Relaxed structures from a DFT study of these cases:
- a single W adatom on bare TiN(100)
- a 2-atom W cluster on bare TiN(100)
- a 3-atom W cluster on bare TiN(100)
- a 4-atom W cluster on bare TiN(100)
- a 5-atom W cluster on bare TiN(100)
- a 6-atom W cluster on bare TiN(100)

They can include metastable forms and reference structures, such as a clean host or a free molecule. Learned potentials proposed many of the starting structures, and made any amorphous part.

A slab (N52Ti52W3), relaxed in PBEsol with the first 52 atoms held:
107
Lattice="10.77 0 0 0 10.77 0 0 0 24.9" pbc="T T F"
N 0 0 2
Ti 2.071 0.414 2
N 4.142 0.828 2
Ti 6.214 1.243 2
N 8.285 1.657 2
Ti 10.356 2.071 2
N 1.657 2.485 2
Ti 3.728 2.9 2
N 5.799 3.314 2
Ti 7.87 3.728 2
N 9.942 4.142 2
Ti 1.243 4.556 2
N 3.314 4.971 2
Ti 5.385 5.385 2
N 7.456 5.799 2
Ti 9.527 6.214 2
N 0.828 6.628 2
Ti 2.9 7.042 2
N 4.971 7.456 2
Ti 7.042 7.87 2
N 9.113 8.285 2
Ti 0.414 8.699 2
N 2.485 9.113 2
Ti 4.556 9.527 2
N 6.628 9.942 2
Ti 8.699 10.356 2
Ti 0 0 4.112
N 2.071 0.414 4.112
Ti 4.142 0.828 4.112
N 6.214 1.243 4.112
Ti 8.285 1.657 4.112
N 10.356 2.071 4.112
Ti 1.657 2.485 4.112
N 3.728 2.9 4.112
Ti 5.799 3.314 4.112
N 7.87 3.728 4.112
Ti 9.942 4.142 4.112
N 1.243 4.556 4.112
Ti 3.314 4.971 4.112
N 5.385 5.385 4.112
Ti 7.456 5.799 4.112
N 9.527 6.214 4.112
Ti 0.828 6.628 4.112
N 2.9 7.042 4.112
Ti 4.971 7.456 4.112
N 7.042 7.87 4.112
Ti 9.113 8.285 4.112
N 0.414 8.699 4.112
Ti 2.485 9.113 4.112
N 4.556 9.527 4.112
Ti 6.628 9.942 4.112
N 8.699 10.356 4.112
N 0.004 -0.001 6.233
Ti 2.07 0.417 6.205
N 4.138 0.83 6.241
N 8.285 1.649 6.191
N 1.657 2.489 6.24
Ti 3.727 2.895 6.202
N 5.79 3.318 6.248
N 9.948 4.145 6.248
Ti 1.236 4.554 6.198
N 3.312 4.976 6.215
Ti 5.397 5.383 6.197
N 7.456 5.804 6.223
Ti 9.521 6.197 6.192
N 0.831 6.631 6.213
Ti 2.905 7.051 6.191
N 4.97 7.46 6.214
Ti 7.038 7.864 6.199
N 9.115 8.281 6.213
Ti 0.42 8.701 6.192
N 2.489 9.116 6.214
Ti 4.556 9.539 6.202
N 6.624 9.94 6.234
Ti 8.698 10.362 6.177
Ti 6.205 1.255 6.285
Ti 10.357 2.083 6.287
Ti 7.872 3.727 6.257
Ti 4.083 0.795 8.245
Ti 8.308 1.525 8.247
Ti 1.719 2.497 8.241
Ti 3.288 5.003 8.194
Ti 7.44 5.891 8.222
Ti 0.842 6.659 8.192
Ti 4.95 7.464 8.194
Ti 9.126 8.285 8.188
Ti 2.493 9.11 8.197
Ti 6.63 9.865 8.245
Ti 0.027 10.703 8.241
Ti 5.676 3.377 8.31
N 7.861 3.769 8.256
Ti 10.032 4.239 8.313
N 5.363 5.406 8.346
N 9.545 6.229 8.344
N 2.901 7.056 8.348
N 8.716 10.282 8.274
N 2.076 0.409 8.366
N 6.206 1.251 8.353
N 10.356 2.078 8.354
N 3.702 2.921 8.367
N 1.262 4.593 8.354
N 7.038 7.874 8.375
N 0.423 8.693 8.358
N 4.543 9.521 8.354
W 6.715 1.468 10.243
W 9.798 2.089 10.245
W 7.912 3.499 10.194

A slab (N52Ti52W4, net moment 4 μB), relaxed in r2SCAN+rVV10 with the first 52 atoms held:
108
Lattice="10.77 0 0 0 10.77 0 0 0 24.9" pbc="T T F"
N 0 0 2
Ti 2.071 0.414 2
N 4.142 0.828 2
Ti 6.214 1.243 2
N 8.285 1.657 2
Ti 10.356 2.071 2
N 1.657 2.485 2
Ti 3.728 2.9 2
N 5.799 3.314 2
Ti 7.87 3.728 2
N 9.942 4.142 2
Ti 1.243 4.556 2
N 3.314 4.971 2
Ti 5.385 5.385 2
N 7.456 5.799 2
Ti 9.527 6.214 2
N 0.828 6.628 2
Ti 2.9 7.042 2
N 4.971 7.456 2
Ti 7.042 7.87 2
N 9.113 8.285 2
Ti 0.414 8.699 2
N 2.485 9.113 2
Ti 4.556 9.527 2
N 6.628 9.942 2
Ti 8.699 10.356 2
Ti 0 0 4.112
N 2.071 0.414 4.112
Ti 4.142 0.828 4.112
N 6.214 1.243 4.112
Ti 8.285 1.657 4.112
N 10.356 2.071 4.112
Ti 1.657 2.485 4.112
N 3.728 2.9 4.112
Ti 5.799 3.314 4.112
N 7.87 3.728 4.112
Ti 9.942 4.142 4.112
N 1.243 4.556 4.112
Ti 3.314 4.971 4.112
N 5.385 5.385 4.112
Ti 7.456 5.799 4.112
N 9.527 6.214 4.112
Ti 0.828 6.628 4.112
N 2.9 7.042 4.112
Ti 4.971 7.456 4.112
N 7.042 7.87 4.112
Ti 9.113 8.285 4.112
N 0.414 8.699 4.112
Ti 2.485 9.113 4.112
N 4.556 9.527 4.112
Ti 6.628 9.942 4.112
N 8.699 10.356 4.112
N 0 0 6.193
Ti 6.209 1.233 6.226
Ti 3.727 2.889 6.216
N 5.796 3.314 6.234
Ti 7.874 3.721 6.211
N 9.939 4.146 6.244
Ti 1.24 4.558 6.22
N 3.318 4.971 6.232
Ti 5.385 5.385 6.203
N 7.452 5.798 6.232
Ti 9.53 6.212 6.22
N 0.831 6.625 6.244
Ti 2.897 7.049 6.211
N 4.974 7.456 6.234
Ti 7.043 7.881 6.216
Ti 4.561 9.537 6.227
Ti 2.078 0.413 6.277
N 4.142 0.828 6.261
N 8.278 1.66 6.259
Ti 10.355 2.08 6.252
N 1.661 2.49 6.258
N 9.11 8.28 6.258
Ti 0.415 8.69 6.252
N 2.492 9.11 6.259
N 6.628 9.942 6.261
Ti 8.692 10.358 6.277
Ti 5.775 3.333 8.232
Ti 3.338 4.993 8.229
Ti 7.432 5.777 8.229
Ti 4.995 7.437 8.232
Ti 0 0 8.252
Ti 4.195 0.847 8.292
Ti 8.176 1.723 8.32
N 10.349 2.099 8.282
Ti 1.729 2.588 8.319
Ti 9.915 4.212 8.277
Ti 0.855 6.558 8.277
Ti 9.041 8.182 8.319
N 0.421 8.671 8.282
Ti 2.594 9.047 8.319
Ti 6.575 9.923 8.292
N 2.081 0.416 8.386
N 6.2 1.256 8.404
N 3.738 2.919 8.387
N 7.843 3.743 8.369
N 1.261 4.569 8.385
N 5.385 5.385 8.374
N 9.509 6.201 8.385
N 2.927 7.027 8.369
N 7.032 7.851 8.387
N 4.57 9.514 8.404
N 8.689 10.354 8.386
W 10.393 1.874 10.236
W 0.376 8.896 10.236
W 1.508 0.301 10.339
W 9.261 10.469 10.339

A slab (N52Ti52W4, net moment 0.7 μB), relaxed in r2SCAN+rVV10 with the first 52 atoms held:
108
Lattice="10.77 0 0 0 10.77 0 0 0 24.9" pbc="T T F"
N 0 0 2
Ti 2.071 0.414 2
N 4.142 0.828 2
Ti 6.214 1.243 2
N 8.285 1.657 2
Ti 10.356 2.071 2
N 1.657 2.485 2
Ti 3.728 2.9 2
N 5.799 3.314 2
Ti 7.87 3.728 2
N 9.942 4.142 2
Ti 1.243 4.556 2
N 3.314 4.971 2
Ti 5.385 5.385 2
N 7.456 5.799 2
Ti 9.527 6.214 2
N 0.828 6.628 2
Ti 2.9 7.042 2
N 4.971 7.456 2
Ti 7.042 7.87 2
N 9.113 8.285 2
Ti 0.414 8.699 2
N 2.485 9.113 2
Ti 4.556 9.527 2
N 6.628 9.942 2
Ti 8.699 10.356 2
Ti 0 0 4.112
N 2.071 0.414 4.112
Ti 4.142 0.828 4.112
N 6.214 1.243 4.112
Ti 8.285 1.657 4.112
N 10.356 2.071 4.112
Ti 1.657 2.485 4.112
N 3.728 2.9 4.112
Ti 5.799 3.314 4.112
N 7.87 3.728 4.112
Ti 9.942 4.142 4.112
N 1.243 4.556 4.112
Ti 3.314 4.971 4.112
N 5.385 5.385 4.112
Ti 7.456 5.799 4.112
N 9.527 6.214 4.112
Ti 0.828 6.628 4.112
N 2.9 7.042 4.112
Ti 4.971 7.456 4.112
N 7.042 7.87 4.112
Ti 9.113 8.285 4.112
N 0.414 8.699 4.112
Ti 2.485 9.113 4.112
N 4.556 9.527 4.112
Ti 6.628 9.942 4.112
N 8.699 10.356 4.112
Ti 2.066 0.4 6.222
N 4.144 0.83 6.236
Ti 6.22 1.244 6.222
Ti 10.354 2.061 6.221
N 1.659 2.487 6.237
Ti 3.735 2.896 6.213
N 5.801 3.312 6.233
Ti 7.87 3.733 6.218
Ti 1.241 4.569 6.222
N 3.314 4.97 6.235
Ti 5.385 5.379 6.211
Ti 2.879 7.049 6.218
N 4.969 7.454 6.237
Ti 7.049 7.87 6.199
N 9.112 8.285 6.22
Ti 4.553 9.531 6.215
N 0.002 0 6.264
N 8.287 1.655 6.258
N 9.943 4.144 6.257
N 7.459 5.798 6.256
Ti 9.533 6.228 6.296
N 0.826 6.628 6.264
Ti 0.423 8.702 6.287
N 2.489 9.114 6.251
N 6.629 9.944 6.258
Ti 8.709 10.345 6.298
Ti 4.144 0.854 8.235
Ti 1.684 2.512 8.233
Ti 5.793 3.303 8.233
Ti 3.34 4.959 8.231
Ti 4.975 7.44 8.23
Ti 0.047 0.107 8.348
Ti 8.258 1.705 8.261
Ti 9.952 4.09 8.26
Ti 7.399 5.762 8.29
Ti 0.903 6.546 8.349
N 6.978 7.855 8.283
Ti 9.019 8.268 8.348
N 0.472 8.711 8.305
Ti 2.584 9.13 8.296
Ti 6.561 9.951 8.293
N 2.094 0.442 8.366
N 6.205 1.256 8.381
N 10.368 2.093 8.395
N 3.738 2.9 8.382
N 7.863 3.718 8.386
N 1.266 4.541 8.387
N 5.381 5.379 8.388
N 9.524 6.184 8.393
N 2.923 7.022 8.365
N 4.566 9.531 8.405
N 8.689 10.384 8.393
W 0.327 8.681 10.318
W 9.47 6.889 10.422
W 8.912 9.717 10.421
W 9.634 8.389 12.366

A slab (N52Ti52W4, net moment 1.9 μB), relaxed in RPBE with the first 52 atoms held:
108
Lattice="10.77 0 0 0 10.77 0 0 0 24.9" pbc="T T F"
N 0 0 2
Ti 2.071 0.414 2
N 4.142 0.828 2
Ti 6.214 1.243 2
N 8.285 1.657 2
Ti 10.356 2.071 2
N 1.657 2.485 2
Ti 3.728 2.9 2
N 5.799 3.314 2
Ti 7.87 3.728 2
N 9.942 4.142 2
Ti 1.243 4.556 2
N 3.314 4.971 2
Ti 5.385 5.385 2
N 7.456 5.799 2
Ti 9.527 6.214 2
N 0.828 6.628 2
Ti 2.9 7.042 2
N 4.971 7.456 2
Ti 7.042 7.87 2
N 9.113 8.285 2
Ti 0.414 8.699 2
N 2.485 9.113 2
Ti 4.556 9.527 2
N 6.628 9.942 2
Ti 8.699 10.356 2
Ti 0 0 4.112
N 2.071 0.414 4.112
Ti 4.142 0.828 4.112
N 6.214 1.243 4.112
Ti 8.285 1.657 4.112
N 10.356 2.071 4.112
Ti 1.657 2.485 4.112
N 3.728 2.9 4.112
Ti 5.799 3.314 4.112
N 7.87 3.728 4.112
Ti 9.942 4.142 4.112
N 1.243 4.556 4.112
Ti 3.314 4.971 4.112
N 5.385 5.385 4.112
Ti 7.456 5.799 4.112
N 9.527 6.214 4.112
Ti 0.828 6.628 4.112
N 2.9 7.042 4.112
Ti 4.971 7.456 4.112
N 7.042 7.87 4.112
Ti 9.113 8.285 4.112
N 0.414 8.699 4.112
Ti 2.485 9.113 4.112
N 4.556 9.527 4.112
Ti 6.628 9.942 4.112
N 8.699 10.356 4.112
N 0 0 6.247
Ti 5.385 5.385 6.239
Ti 2.077 0.413 6.327
N 4.142 0.827 6.3
Ti 6.209 1.235 6.272
N 8.279 1.657 6.301
Ti 10.355 2.076 6.304
N 1.66 2.487 6.301
Ti 3.728 2.889 6.26
N 5.796 3.313 6.269
Ti 7.87 3.719 6.254
N 9.938 4.146 6.278
Ti 1.244 4.552 6.261
N 3.318 4.971 6.266
N 7.452 5.799 6.266
Ti 9.525 6.218 6.261
N 0.832 6.624 6.278
Ti 2.9 7.051 6.254
N 4.974 7.457 6.268
Ti 7.042 7.881 6.26
N 9.11 8.283 6.301
Ti 0.415 8.693 6.304
N 2.491 9.113 6.301
Ti 4.561 9.535 6.272
N 6.628 9.943 6.3
Ti 8.693 10.357 6.327
Ti 0 0 8.327
Ti 5.777 3.331 8.295
Ti 9.914 4.211 8.32
Ti 3.337 4.991 8.291
Ti 7.434 5.779 8.291
Ti 0.856 6.559 8.32
Ti 4.993 7.439 8.295
Ti 4.195 0.845 8.353
Ti 8.174 1.72 8.384
N 10.348 2.107 8.381
Ti 1.735 2.583 8.382
Ti 9.035 8.187 8.382
N 0.422 8.663 8.381
Ti 2.596 9.05 8.384
Ti 6.575 9.925 8.353
N 2.08 0.415 8.513
N 6.199 1.255 8.495
N 3.742 2.918 8.478
N 7.846 3.748 8.461
N 1.26 4.569 8.473
N 5.385 5.385 8.454
N 9.511 6.201 8.474
N 2.925 7.022 8.461
N 7.029 7.852 8.478
N 4.571 9.515 8.495
N 8.69 10.355 8.513
W 10.392 1.894 10.367
W 0.378 8.877 10.367
W 1.474 0.294 10.49
W 9.296 10.475 10.49

A slab (N52Ti52W4, net moment 1.1 μB), relaxed in PBEsol with the first 52 atoms held:
108
Lattice="10.77 0 0 0 10.77 0 0 0 24.9" pbc="T T F"
N 0 0 2
Ti 2.071 0.414 2
N 4.142 0.828 2
Ti 6.214 1.243 2
N 8.285 1.657 2
Ti 10.356 2.071 2
N 1.657 2.485 2
Ti 3.728 2.9 2
N 5.799 3.314 2
Ti 7.87 3.728 2
N 9.942 4.142 2
Ti 1.243 4.556 2
N 3.314 4.971 2
Ti 5.385 5.385 2
N 7.456 5.799 2
Ti 9.527 6.214 2
N 0.828 6.628 2
Ti 2.9 7.042 2
N 4.971 7.456 2
Ti 7.042 7.87 2
N 9.113 8.285 2
Ti 0.414 8.699 2
N 2.485 9.113 2
Ti 4.556 9.527 2
N 6.628 9.942 2
Ti 8.699 10.356 2
Ti 0 0 4.112
N 2.071 0.414 4.112
Ti 4.142 0.828 4.112
N 6.214 1.243 4.112
Ti 8.285 1.657 4.112
N 10.356 2.071 4.112
Ti 1.657 2.485 4.112
N 3.728 2.9 4.112
Ti 5.799 3.314 4.112
N 7.87 3.728 4.112
Ti 9.942 4.142 4.112
N 1.243 4.556 4.112
Ti 3.314 4.971 4.112
N 5.385 5.385 4.112
Ti 7.456 5.799 4.112
N 9.527 6.214 4.112
Ti 0.828 6.628 4.112
N 2.9 7.042 4.112
Ti 4.971 7.456 4.112
N 7.042 7.87 4.112
Ti 9.113 8.285 4.112
N 0.414 8.699 4.112
Ti 2.485 9.113 4.112
N 4.556 9.527 4.112
Ti 6.628 9.942 4.112
N 8.699 10.356 4.112
N 0 0 6.176
N 4.144 0.828 6.239
Ti 6.21 1.235 6.204
N 8.277 1.659 6.24
Ti 10.355 2.076 6.232
N 1.661 2.489 6.239
Ti 3.726 2.888 6.197
N 5.796 3.314 6.213
Ti 7.872 3.719 6.192
N 9.938 4.147 6.22
Ti 1.244 4.552 6.196
N 3.318 4.972 6.211
Ti 5.385 5.385 6.182
N 7.452 5.798 6.21
Ti 9.526 6.218 6.196
N 0.832 6.623 6.22
Ti 2.898 7.051 6.192
N 4.974 7.456 6.213
Ti 7.044 7.882 6.197
N 9.109 8.281 6.239
Ti 0.415 8.693 6.232
N 2.494 9.111 6.24
Ti 4.56 9.535 6.204
N 6.626 9.942 6.239
Ti 2.081 0.415 6.26
Ti 8.689 10.355 6.26
Ti 0 0 8.198
Ti 4.197 0.847 8.243
Ti 5.777 3.331 8.194
Ti 9.915 4.212 8.213
Ti 3.335 4.991 8.19
Ti 7.434 5.779 8.19
Ti 0.855 6.558 8.213
Ti 4.993 7.439 8.194
Ti 6.573 9.923 8.243
Ti 8.172 1.723 8.273
N 10.348 2.107 8.264
Ti 1.735 2.588 8.272
N 7.845 3.747 8.347
N 5.385 5.385 8.338
N 2.925 7.023 8.347
Ti 9.035 8.181 8.272
N 0.422 8.663 8.264
Ti 2.598 9.048 8.273
N 2.074 0.414 8.387
N 6.199 1.255 8.373
N 3.742 2.919 8.36
N 1.259 4.57 8.358
N 9.511 6.2 8.358
N 7.028 7.851 8.36
N 4.571 9.515 8.373
N 8.696 10.356 8.387
W 10.396 1.872 10.209
W 0.374 8.898 10.209
W 1.464 0.293 10.318
W 9.306 10.477 10.318

A slab (N52Ti52W4, net moment 0.1 μB), relaxed in RPBE with the first 52 atoms held:
108
Lattice="10.77 0 0 0 10.77 0 0 0 24.9" pbc="T T F"
N 0 0 2
Ti 2.071 0.414 2
N 4.142 0.828 2
Ti 6.214 1.243 2
N 8.285 1.657 2
Ti 10.356 2.071 2
N 1.657 2.485 2
Ti 3.728 2.9 2
N 5.799 3.314 2
Ti 7.87 3.728 2
N 9.942 4.142 2
Ti 1.243 4.556 2
N 3.314 4.971 2
Ti 5.385 5.385 2
N 7.456 5.799 2
Ti 9.527 6.214 2
N 0.828 6.628 2
Ti 2.9 7.042 2
N 4.971 7.456 2
Ti 7.042 7.87 2
N 9.113 8.285 2
Ti 0.414 8.699 2
N 2.485 9.113 2
Ti 4.556 9.527 2
N 6.628 9.942 2
Ti 8.699 10.356 2
Ti 0 0 4.112
N 2.071 0.414 4.112
Ti 4.142 0.828 4.112
N 6.214 1.243 4.112
Ti 8.285 1.657 4.112
N 10.356 2.071 4.112
Ti 1.657 2.485 4.112
N 3.728 2.9 4.112
Ti 5.799 3.314 4.112
N 7.87 3.728 4.112
Ti 9.942 4.142 4.112
N 1.243 4.556 4.112
Ti 3.314 4.971 4.112
N 5.385 5.385 4.112
Ti 7.456 5.799 4.112
N 9.527 6.214 4.112
Ti 0.828 6.628 4.112
N 2.9 7.042 4.112
Ti 4.971 7.456 4.112
N 7.042 7.87 4.112
Ti 9.113 8.285 4.112
N 0.414 8.699 4.112
Ti 2.485 9.113 4.112
N 4.556 9.527 4.112
Ti 6.628 9.942 4.112
N 8.699 10.356 4.112
Ti 7.051 7.87 6.243
N 0.002 -0.001 6.308
Ti 2.066 0.404 6.266
N 4.144 0.83 6.272
Ti 6.22 1.245 6.268
N 8.288 1.654 6.3
Ti 10.354 2.061 6.267
N 1.659 2.487 6.273
Ti 3.735 2.896 6.257
N 5.802 3.312 6.269
Ti 7.87 3.732 6.264
N 9.943 4.145 6.3
Ti 1.242 4.569 6.27
N 3.313 4.97 6.271
Ti 5.384 5.378 6.253
N 7.459 5.798 6.296
N 0.825 6.629 6.308
Ti 2.88 7.046 6.262
N 4.969 7.454 6.272
N 9.113 8.286 6.269
N 2.489 9.114 6.292
Ti 4.553 9.531 6.257
N 6.63 9.944 6.298
Ti 9.533 6.229 6.355
Ti 0.422 8.702 6.353
Ti 8.709 10.344 6.359
Ti 4.146 0.854 8.3
Ti 8.259 1.705 8.333
Ti 1.685 2.511 8.298
Ti 5.793 3.303 8.299
Ti 9.952 4.091 8.331
Ti 3.339 4.959 8.297
Ti 7.395 5.762 8.346
Ti 4.972 7.44 8.292
Ti 0.052 0.105 8.421
Ti 0.904 6.55 8.422
N 6.979 7.855 8.372
Ti 9.016 8.267 8.431
N 0.469 8.71 8.405
Ti 2.588 9.131 8.351
Ti 6.559 9.95 8.351
N 2.098 0.44 8.46
N 6.206 1.256 8.473
N 10.368 2.094 8.488
N 3.738 2.9 8.47
N 7.862 3.719 8.479
N 1.266 4.54 8.478
N 5.38 5.379 8.477
N 9.522 6.187 8.504
N 2.924 7.025 8.46
N 4.568 9.531 8.495
N 8.689 10.38 8.503
W 0.336 8.683 10.445
W 9.48 6.879 10.561
W 8.917 9.732 10.56
W 9.658 8.395 12.531

A slab (N52Ti52W4), relaxed in PBEsol with the first 52 atoms held:
108
Lattice="10.77 0 0 0 10.77 0 0 0 24.9" pbc="T T F"
N 0 0 2
Ti 2.071 0.414 2
N 4.142 0.828 2
Ti 6.214 1.243 2
N 8.285 1.657 2
Ti 10.356 2.071 2
N 1.657 2.485 2
Ti 3.728 2.9 2
N 5.799 3.314 2
Ti 7.87 3.728 2
N 9.942 4.142 2
Ti 1.243 4.556 2
N 3.314 4.971 2
Ti 5.385 5.385 2
N 7.456 5.799 2
Ti 9.527 6.214 2
N 0.828 6.628 2
Ti 2.9 7.042 2
N 4.971 7.456 2
Ti 7.042 7.87 2
N 9.113 8.285 2
Ti 0.414 8.699 2
N 2.485 9.113 2
Ti 4.556 9.527 2
N 6.628 9.942 2
Ti 8.699 10.356 2
Ti 0 0 4.112
N 2.071 0.414 4.112
Ti 4.142 0.828 4.112
N 6.214 1.243 4.112
Ti 8.285 1.657 4.112
N 10.356 2.071 4.112
Ti 1.657 2.485 4.112
N 3.728 2.9 4.112
Ti 5.799 3.314 4.112
N 7.87 3.728 4.112
Ti 9.942 4.142 4.112
N 1.243 4.556 4.112
Ti 3.314 4.971 4.112
N 5.385 5.385 4.112
Ti 7.456 5.799 4.112
N 9.527 6.214 4.112
Ti 0.828 6.628 4.112
N 2.9 7.042 4.112
Ti 4.971 7.456 4.112
N 7.042 7.87 4.112
Ti 9.113 8.285 4.112
N 0.414 8.699 4.112
Ti 2.485 9.113 4.112
N 4.556 9.527 4.112
Ti 6.628 9.942 4.112
N 8.699 10.356 4.112
N 0.003 0.002 6.243
Ti 2.066 0.403 6.203
N 4.144 0.831 6.215
Ti 6.22 1.244 6.203
N 8.286 1.657 6.24
Ti 10.354 2.061 6.2
N 1.659 2.488 6.217
Ti 3.735 2.896 6.193
N 5.801 3.311 6.213
Ti 7.87 3.732 6.199
N 9.943 4.142 6.239
Ti 1.241 4.568 6.203
N 3.313 4.969 6.215
Ti 5.384 5.379 6.189
N 7.457 5.797 6.234
N 0.827 6.628 6.243
Ti 2.88 7.047 6.2
N 4.969 7.454 6.216
Ti 7.049 7.87 6.184
N 9.112 8.285 6.196
N 2.492 9.114 6.228
Ti 4.554 9.531 6.191
N 6.629 9.944 6.236
Ti 9.534 6.226 6.276
Ti 0.423 8.702 6.266
Ti 8.709 10.347 6.278
Ti 4.145 0.855 8.197
Ti 8.259 1.704 8.228
Ti 1.683 2.511 8.197
Ti 5.793 3.302 8.196
Ti 9.951 4.091 8.226
Ti 3.338 4.96 8.195
Ti 7.395 5.763 8.237
Ti 4.974 7.44 8.192
Ti 2.59 9.132 8.234
Ti 6.559 9.949 8.241
Ti 0.051 0.11 8.297
N 2.096 0.439 8.348
N 3.738 2.9 8.349
Ti 0.906 6.545 8.299
N 2.922 7.025 8.348
N 6.976 7.854 8.276
Ti 9.014 8.267 8.286
N 0.478 8.712 8.286
N 6.205 1.255 8.354
N 10.368 2.095 8.365
N 7.861 3.719 8.358
N 1.266 4.54 8.358
N 5.379 5.377 8.353
N 9.522 6.189 8.379
N 4.567 9.532 8.366
N 8.69 10.379 8.379
W 0.313 8.678 10.272
W 9.468 6.888 10.369
W 8.91 9.718 10.369
W 9.619 8.387 12.32

A slab (N52Ti52W5, net moment 3 μB), relaxed in r2SCAN+rVV10 with the first 52 atoms held:
109
Lattice="10.77 0 0 0 10.77 0 0 0 24.9" pbc="T T F"
N 0 0 2
Ti 2.071 0.414 2
N 4.142 0.828 2
Ti 6.214 1.243 2
N 8.285 1.657 2
Ti 10.356 2.071 2
N 1.657 2.485 2
Ti 3.728 2.9 2
N 5.799 3.314 2
Ti 7.87 3.728 2
N 9.942 4.142 2
Ti 1.243 4.556 2
N 3.314 4.971 2
Ti 5.385 5.385 2
N 7.456 5.799 2
Ti 9.527 6.214 2
N 0.828 6.628 2
Ti 2.9 7.042 2
N 4.971 7.456 2
Ti 7.042 7.87 2
N 9.113 8.285 2
Ti 0.414 8.699 2
N 2.485 9.113 2
Ti 4.556 9.527 2
N 6.628 9.942 2
Ti 8.699 10.356 2
Ti 0 0 4.112
N 2.071 0.414 4.112
Ti 4.142 0.828 4.112
N 6.214 1.243 4.112
Ti 8.285 1.657 4.112
N 10.356 2.071 4.112
Ti 1.657 2.485 4.112
N 3.728 2.9 4.112
Ti 5.799 3.314 4.112
N 7.87 3.728 4.112
Ti 9.942 4.142 4.112
N 1.243 4.556 4.112
Ti 3.314 4.971 4.112
N 5.385 5.385 4.112
Ti 7.456 5.799 4.112
N 9.527 6.214 4.112
Ti 0.828 6.628 4.112
N 2.9 7.042 4.112
Ti 4.971 7.456 4.112
N 7.042 7.87 4.112
Ti 9.113 8.285 4.112
N 0.414 8.699 4.112
Ti 2.485 9.113 4.112
N 4.556 9.527 4.112
Ti 6.628 9.942 4.112
N 8.699 10.356 4.112
N 8.28 1.655 6.195
Ti 10.37 2.068 6.238
N 1.667 2.49 6.247
Ti 3.731 2.889 6.204
N 9.943 4.15 6.249
Ti 1.231 4.546 6.203
N 3.316 4.978 6.23
Ti 5.4 5.383 6.211
Ti 9.517 6.209 6.223
N 0.829 6.629 6.232
Ti 2.901 7.055 6.203
N 4.969 7.456 6.232
Ti 7.041 7.869 6.221
Ti 0.407 8.702 6.195
N 2.482 9.116 6.25
Ti 4.556 9.541 6.216
Ti 2.063 0.427 6.323
N 4.132 0.83 6.261
Ti 6.192 1.242 6.258
N 5.8 3.319 6.263
Ti 7.883 3.729 6.288
N 7.456 5.797 6.258
N 9.108 8.28 6.256
N 6.623 9.937 6.259
Ti 8.696 10.351 6.267
N 0.005 10.757 6.25
N 10.356 2.087 8.225
Ti 3.304 5.015 8.221
Ti 0.837 6.646 8.226
Ti 4.958 7.437 8.232
Ti 4.124 0.819 8.329
N 6.186 1.236 8.307
Ti 8.28 1.652 8.26
N 3.74 2.961 8.343
Ti 5.715 3.401 8.32
Ti 10.006 4.252 8.313
Ti 7.435 5.853 8.281
Ti 9.121 8.209 8.28
N 0.413 8.651 8.34
Ti 2.506 9.046 8.264
Ti 6.566 9.832 8.317
N 2.061 0.42 8.365
Ti 1.74 2.566 8.373
N 7.875 3.734 8.413
N 1.264 4.595 8.358
N 5.372 5.404 8.38
N 9.537 6.222 8.408
N 2.899 7.043 8.384
N 7.026 7.853 8.401
N 4.543 9.504 8.379
N 8.69 10.327 8.391
Ti 0.025 10.64 8.376
W 10.317 1.959 10.185
W 8.609 0.134 10.344
W 1.692 0.72 10.277
W 6.437 1.271 10.276
W 7.978 3.127 10.356
